Relaxed crystal structures

Ba24Bi15SbO64 (R3m), relaxed in r2SCAN:
{"group": "R3m", "cell": {"a": 12.411, "c": 43.3}, "sites": [["Ba", "3a", 0, 0, 0], ["Ba", "3a", 0, 0, 0.0995], ["Ba", "3a", 0, 0, 0.1997], ["Ba", "3a", 0, 0, 0.4987], ["Ba", "3a", 0, 0, 0.5996], ["Ba", "3a", 0, 0, 0.699], ["Ba", "9b", 0.1656, 0.8344, 0.3338], ["Ba", "9b", 0.1658, 0.8342, 0.5323], ["Ba", "9b", 0.1659, 0.8341, 0.933], ["Ba", "9b", 0.1666, 0.8334, 0.0326], ["Ba", "9b", 0.1669, 0.8331, 0.4328], ["Ba", "9b", 0.1668, 0.8332, 0.8337], ["Bi", "3a", 0, 0, 0.303], ["Bi", "3a", 0, 0, 0.8026], ["Bi", "3a", 0, 0, 0.8964], ["Bi", "9b", 0.1656, 0.8344, 0.1359], ["Bi", "9b", 0.1664, 0.8336, 0.636], ["Bi", "9b", 0.1673, 0.8327, 0.2302], ["Bi", "9b", 0.1669, 0.8331, 0.7301], ["Sb", "3a", 0, 0, 0.3966], ["O", "3a", 0, 0, 0.2572], ["O", "3a", 0, 0, 0.4399], ["O", "3a", 0, 0, 0.7568], ["O", "3a", 0, 0, 0.9422], ["O", "9b", 0.0786, 0.9214, 0.1518], ["O", "9b", 0.0788, 0.9212, 0.6511], ["O", "9b", 0.083, 0.917, 0.3825], ["O", "9b", 0.0879, 0.9121, 0.8816], ["O", "9b", 0.1592, 0.8408, 0.0902], ["O", "9b", 0.1652, 0.8348, 0.7759], ["O", "9b", 0.1664, 0.8336, 0.5901], ["O", "9b", 0.169, 0.831, 0.276], ["O", "9b", 0.2454, 0.7546, 0.9843], ["O", "9b", 0.2455, 0.7545, 0.4842], ["O", "9b", 0.2544, 0.7456, 0.7149], ["O", "9b", 0.2546, 0.7454, 0.2145], ["O", "18c", 0.0087, 0.253, 0.4835], ["O", "18c", 0.0088, 0.2544, 0.9842], ["O", "18c", 0.0864, 0.4109, 0.3818], ["O", "18c", 0.0866, 0.4114, 0.882]]}

Ba24Bi15PaO64 (R3m), relaxed in r2SCAN:
{"group": "R3m", "cell": {"a": 12.446, "c": 43.322}, "sites": [["Ba", "3a", 0, 0, 0], ["Ba", "3a", 0, 0, 0.0951], ["Ba", "3a", 0, 0, 0.1927], ["Ba", "3a", 0, 0, 0.4961], ["Ba", "3a", 0, 0, 0.5943], ["Ba", "3a", 0, 0, 0.6921], ["Ba", "9b", 0.1645, 0.8355, 0.8282], ["Ba", "9b", 0.1656, 0.8344, 0.3274], ["Ba", "9b", 0.1667, 0.8333, 0.4276], ["Ba", "9b", 0.1668, 0.8332, 0.9275], ["Ba", "9b", 0.1696, 0.8304, 0.0276], ["Ba", "9b", 0.1716, 0.8284, 0.5271], ["Bi", "3a", 0, 0, 0.2963], ["Bi", "3a", 0, 0, 0.3922], ["Bi", "3a", 0, 0, 0.7958], ["Bi", "9b", 0.1638, 0.8362, 0.7248], ["Bi", "9b", 0.1654, 0.8346, 0.224], ["Bi", "9b", 0.1682, 0.8318, 0.1311], ["Bi", "9b", 0.1722, 0.8278, 0.6303], ["Pa", "3a", 0, 0, 0.8971], ["O", "3a", 0, 0, 0.2504], ["O", "3a", 0, 0, 0.438], ["O", "3a", 0, 0, 0.7499], ["O", "3a", 0, 0, 0.9436], ["O", "9b", 0.0798, 0.9202, 0.145], ["O", "9b", 0.0819, 0.9181, 0.6414], ["O", "9b", 0.0854, 0.9146, 0.8753], ["O", "9b", 0.0871, 0.9129, 0.3764], ["O", "9b", 0.1599, 0.8401, 0.7705], ["O", "9b", 0.1643, 0.8357, 0.2697], ["O", "9b", 0.1721, 0.8279, 0.0853], ["O", "9b", 0.1957, 0.8043, 0.5854], ["O", "9b", 0.2458, 0.7542, 0.4776], ["O", "9b", 0.246, 0.754, 0.9782], ["O", "9b", 0.2528, 0.7472, 0.7121], ["O", "9b", 0.2543, 0.7457, 0.2112], ["O", "18c", 0.0094, 0.2542, 0.4798], ["O", "18c", 0.0101, 0.2593, 0.9804], ["O", "18c", 0.0872, 0.4106, 0.8762], ["O", "18c", 0.0916, 0.4149, 0.3757]]}

Ba24Bi15VO64 (R3m), relaxed in r2SCAN:
{"group": "R3m", "cell": {"a": 12.374, "c": 43.281}, "sites": [["Ba", "3a", 0, 0, 0], ["Ba", "3a", 0, 0, 0.099], ["Ba", "3a", 0, 0, 0.2003], ["Ba", "3a", 0, 0, 0.4971], ["Ba", "3a", 0, 0, 0.5995], ["Ba", "3a", 0, 0, 0.6989], ["Ba", "9b", 0.1626, 0.8374, 0.432], ["Ba", "9b", 0.1642, 0.8358, 0.9328], ["Ba", "9b", 0.166, 0.834, 0.3334], ["Ba", "9b", 0.1656, 0.8344, 0.5319], ["Ba", "9b", 0.1671, 0.8329, 0.8334], ["Ba", "9b", 0.1688, 0.8312, 0.0328], ["Bi", "3a", 0, 0, 0.3033], ["Bi", "3a", 0, 0, 0.802], ["Bi", "3a", 0, 0, 0.896], ["Bi", "9b", 0.1644, 0.8356, 0.1357], ["Bi", "9b", 0.1665, 0.8335, 0.6357], ["Bi", "9b", 0.1684, 0.8316, 0.23], ["Bi", "9b", 0.1676, 0.8324, 0.73], ["V", "3a", 0, 0, 0.3958], ["O", "3a", 0, 0, 0.2575], ["O", "3a", 0, 0, 0.4353], ["O", "3a", 0, 0, 0.7561], ["O", "3a", 0, 0, 0.9419], ["O", "9b", 0.0759, 0.9241, 0.3826], ["O", "9b", 0.0783, 0.9217, 0.1527], ["O", "9b", 0.0788, 0.9212, 0.6511], ["O", "9b", 0.0878, 0.9122, 0.8809], ["O", "9b", 0.1553, 0.8447, 0.0901], ["O", "9b", 0.1687, 0.8313, 0.5898], ["O", "9b", 0.169, 0.831, 0.7758], ["O", "9b", 0.1747, 0.8253, 0.2758], ["O", "9b", 0.2449, 0.7551, 0.4833], ["O", "9b", 0.2447, 0.7553, 0.9837], ["O", "9b", 0.2552, 0.7448, 0.2135], ["O", "9b", 0.2546, 0.7454, 0.7142], ["O", "18c", 0.0085, 0.2506, 0.4828], ["O", "18c", 0.009, 0.2561, 0.9841], ["O", "18c", 0.0851, 0.409, 0.3819], ["O", "18c", 0.0856, 0.4105, 0.8822]]}

Ba24Bi15NbO64 (R3m), relaxed in r2SCAN:
{"group": "R3m", "cell": {"a": 12.411, "c": 43.289}, "sites": [["Ba", "3a", 0, 0, 0], ["Ba", "3a", 0, 0, 0.0994], ["Ba", "3a", 0, 0, 0.2001], ["Ba", "3a", 0, 0, 0.4995], ["Ba", "3a", 0, 0, 0.5996], ["Ba", "3a", 0, 0, 0.6991], ["Ba", "9b", 0.1664, 0.8336, 0.3332], ["Ba", "9b", 0.1665, 0.8335, 0.5322], ["Ba", "9b", 0.1675, 0.8325, 0.0319], ["Ba", "9b", 0.1672, 0.8328, 0.4328], ["Ba", "9b", 0.1672, 0.8328, 0.8335], ["Ba", "9b", 0.1697, 0.8303, 0.9333], ["Bi", "3a", 0, 0, 0.3962], ["Bi", "3a", 0, 0, 0.8028], ["Bi", "3a", 0, 0, 0.8968], ["Bi", "9b", 0.1661, 0.8339, 0.1356], ["Bi", "9b", 0.166, 0.834, 0.6356], ["Bi", "9b", 0.1669, 0.8331, 0.7298], ["Bi", "9b", 0.1675, 0.8325, 0.2298], ["Nb", "3a", 0, 0, 0.3028], ["O", "3a", 0, 0, 0.2602], ["O", "3a", 0, 0, 0.442], ["O", "3a", 0, 0, 0.7569], ["O", "3a", 0, 0, 0.9426], ["O", "9b", 0.0786, 0.9214, 0.1511], ["O", "9b", 0.0788, 0.9212, 0.6512], ["O", "9b", 0.088, 0.912, 0.3816], ["O", "9b", 0.0881, 0.9119, 0.8821], ["O", "9b", 0.1628, 0.8372, 0.5899], ["O", "9b", 0.1647, 0.8353, 0.0898], ["O", "9b", 0.1668, 0.8332, 0.7757], ["O", "9b", 0.1689, 0.8311, 0.2756], ["O", "9b", 0.2456, 0.7544, 0.4843], ["O", "9b", 0.2518, 0.7482, 0.9836], ["O", "9b", 0.2544, 0.7456, 0.7146], ["O", "9b", 0.2547, 0.7453, 0.2143], ["O", "18c", 0.0085, 0.2548, 0.4839], ["O", "18c", 0.0089, 0.256, 0.9837], ["O", "18c", 0.0873, 0.4118, 0.3816], ["O", "18c", 0.0896, 0.4143, 0.8819]]}

Ba24Bi15O60(PO4) (R3m), relaxed in r2SCAN:
{"group": "R3m", "cell": {"a": 12.349, "c": 43.243}, "sites": [["Ba", "3a", 0, 0, 0], ["Ba", "3a", 0, 0, 0.0986], ["Ba", "3a", 0, 0, 0.2008], ["Ba", "3a", 0, 0, 0.4949], ["Ba", "3a", 0, 0, 0.5994], ["Ba", "3a", 0, 0, 0.6987], ["Ba", "9b", 0.1629, 0.8371, 0.9327], ["Ba", "9b", 0.1638, 0.8362, 0.4318], ["Ba", "9b", 0.1653, 0.8347, 0.3332], ["Ba", "9b", 0.1647, 0.8353, 0.5316], ["Ba", "9b", 0.1672, 0.8328, 0.8335], ["Ba", "9b", 0.1701, 0.8299, 0.0332], ["Bi", "3a", 0, 0, 0.3036], ["Bi", "3a", 0, 0, 0.8019], ["Bi", "3a", 0, 0, 0.8957], ["Bi", "9b", 0.1635, 0.8365, 0.1353], ["Bi", "9b", 0.1664, 0.8336, 0.6357], ["Bi", "9b", 0.1676, 0.8324, 0.7299], ["Bi", "9b", 0.1691, 0.8309, 0.2299], ["P", "3a", 0, 0, 0.3963], ["O", "3a", 0, 0, 0.2578], ["O", "3a", 0, 0, 0.4323], ["O", "3a", 0, 0, 0.756], ["O", "3a", 0, 0, 0.9417], ["O", "9b", 0.0689, 0.9311, 0.3844], ["O", "9b", 0.0784, 0.9216, 0.1536], ["O", "9b", 0.0787, 0.9213, 0.6512], ["O", "9b", 0.0879, 0.9121, 0.8806], ["O", "9b", 0.1478, 0.8522, 0.0902], ["O", "9b", 0.1653, 0.8347, 0.7757], ["O", "9b", 0.1699, 0.8301, 0.5897], ["O", "9b", 0.1786, 0.8214, 0.2756], ["O", "9b", 0.2444, 0.7556, 0.9836], ["O", "9b", 0.2449, 0.7551, 0.4834], ["O", "9b", 0.2554, 0.7446, 0.2125], ["O", "9b", 0.2546, 0.7454, 0.714], ["O", "18c", 0.0085, 0.2499, 0.482], ["O", "18c", 0.0093, 0.2569, 0.9842], ["O", "18c", 0.084, 0.4074, 0.3815], ["O", "18c", 0.0848, 0.4096, 0.8824]]}

Ba24Bi15TaO64 (R3m), relaxed in r2SCAN:
{"group": "R3m", "cell": {"a": 12.412, "c": 43.287}, "sites": [["Ba", "3a", 0, 0, 0], ["Ba", "3a", 0, 0, 0.0994], ["Ba", "3a", 0, 0, 0.2001], ["Ba", "3a", 0, 0, 0.4995], ["Ba", "3a", 0, 0, 0.5995], ["Ba", "3a", 0, 0, 0.6991], ["Ba", "9b", 0.1666, 0.8334, 0.3332], ["Ba", "9b", 0.167, 0.833, 0.4328], ["Ba", "9b", 0.1665, 0.8335, 0.5322], ["Ba", "9b", 0.1672, 0.8328, 0.8335], ["Ba", "9b", 0.1676, 0.8324, 0.0318], ["Ba", "9b", 0.1695, 0.8305, 0.9332], ["Bi", "3a", 0, 0, 0.3962], ["Bi", "3a", 0, 0, 0.8027], ["Bi", "3a", 0, 0, 0.8967], ["Bi", "9b", 0.1661, 0.8339, 0.1356], ["Bi", "9b", 0.1661, 0.8339, 0.6356], ["Bi", "9b", 0.1675, 0.8325, 0.2298], ["Bi", "9b", 0.1669, 0.8331, 0.7298], ["Ta", "3a", 0, 0, 0.3027], ["O", "3a", 0, 0, 0.26], ["O", "3a", 0, 0, 0.442], ["O", "3a", 0, 0, 0.7569], ["O", "3a", 0, 0, 0.9425], ["O", "9b", 0.0787, 0.9213, 0.151], ["O", "9b", 0.0788, 0.9212, 0.6511], ["O", "9b", 0.088, 0.912, 0.3816], ["O", "9b", 0.0881, 0.9119, 0.8821], ["O", "9b", 0.1631, 0.8369, 0.5898], ["O", "9b", 0.1652, 0.8348, 0.0897], ["O", "9b", 0.1671, 0.8329, 0.7757], ["O", "9b", 0.1689, 0.8311, 0.2756], ["O", "9b", 0.2456, 0.7544, 0.4843], ["O", "9b", 0.2518, 0.7482, 0.9835], ["O", "9b", 0.2544, 0.7456, 0.7146], ["O", "9b", 0.2547, 0.7453, 0.2143], ["O", "18c", 0.0085, 0.2548, 0.4839], ["O", "18c", 0.0089, 0.256, 0.9837], ["O", "18c", 0.0873, 0.4118, 0.3816], ["O", "18c", 0.0895, 0.4142, 0.8819]]}

Ba24Bi15O60(AsO4) (R3m), relaxed in r2SCAN:
{"group": "R3m", "cell": {"a": 12.372, "c": 43.262}, "sites": [["Ba", "3a", 0, 0, 0], ["Ba", "3a", 0, 0, 0.099], ["Ba", "3a", 0, 0, 0.2006], ["Ba", "3a", 0, 0, 0.4963], ["Ba", "3a", 0, 0, 0.5996], ["Ba", "3a", 0, 0, 0.6989], ["Ba", "9b", 0.1637, 0.8363, 0.9329], ["Ba", "9b", 0.1652, 0.8348, 0.3336], ["Ba", "9b", 0.1648, 0.8352, 0.532], ["Ba", "9b", 0.1666, 0.8334, 0.4325], ["Ba", "9b", 0.1673, 0.8327, 0.8338], ["Ba", "9b", 0.1684, 0.8316, 0.0331], ["Bi", "3a", 0, 0, 0.3036], ["Bi", "3a", 0, 0, 0.8024], ["Bi", "3a", 0, 0, 0.8959], ["Bi", "9b", 0.164, 0.836, 0.1355], ["Bi", "9b", 0.1663, 0.8337, 0.6359], ["Bi", "9b", 0.1674, 0.8326, 0.7301], ["Bi", "9b", 0.1686, 0.8314, 0.2302], ["As", "3a", 0, 0, 0.3964], ["O", "3a", 0, 0, 0.2578], ["O", "3a", 0, 0, 0.4356], ["O", "3a", 0, 0, 0.7565], ["O", "3a", 0, 0, 0.9419], ["O", "9b", 0.0752, 0.9248, 0.3835], ["O", "9b", 0.0785, 0.9215, 0.1534], ["O", "9b", 0.0787, 0.9213, 0.6513], ["O", "9b", 0.088, 0.912, 0.8811], ["O", "9b", 0.1487, 0.8513, 0.0903], ["O", "9b", 0.1633, 0.8367, 0.7759], ["O", "9b", 0.1685, 0.8315, 0.59], ["O", "9b", 0.1761, 0.8239, 0.276], ["O", "9b", 0.2452, 0.7548, 0.4841], ["O", "9b", 0.2446, 0.7554, 0.9839], ["O", "9b", 0.2551, 0.7449, 0.2132], ["O", "9b", 0.2545, 0.7455, 0.7144], ["O", "18c", 0.0085, 0.2512, 0.4824], ["O", "18c", 0.009, 0.2556, 0.9843], ["O", "18c", 0.0847, 0.4087, 0.3817], ["O", "18c", 0.0851, 0.41, 0.8825]]}

Ba3(PO4)2 (R-3m), no spin, relaxed in r2SCAN:
{"group": "R-3m", "cell": {"a": 5.612, "c": 21.061}, "sites": [["Ba", "3a", 0, 0, 0], ["Ba", "6c", 0, 0, 0.2088], ["P", "6c", 0, 0, 0.4075], ["O", "6c", 0, 0, 0.3345], ["O", "18h", 0.1833, 0.8167, 0.0993]]}
